Relaxed structures: bilayer AgInP2Se6

The layers stand free in vacuum.

One layer alone (AgInP2Se6), relaxed in r2SCAN+rVV10:
10
Lattice="6.4895 0 0 -3.2447 5.62 0 0 0 25.92" pbc="T T F"
Se 4.357 0.094 14.555
Se 1.147 1.8 14.555
Se 4.23 3.726 14.555
P 3.245 1.873 15.189
In 0 0 16.321
Ag 0 3.747 16.314
P 3.245 1.873 17.451
Se 2.135 0.092 18.084
Se 5.342 1.802 18.084
Se 2.258 3.725 18.084
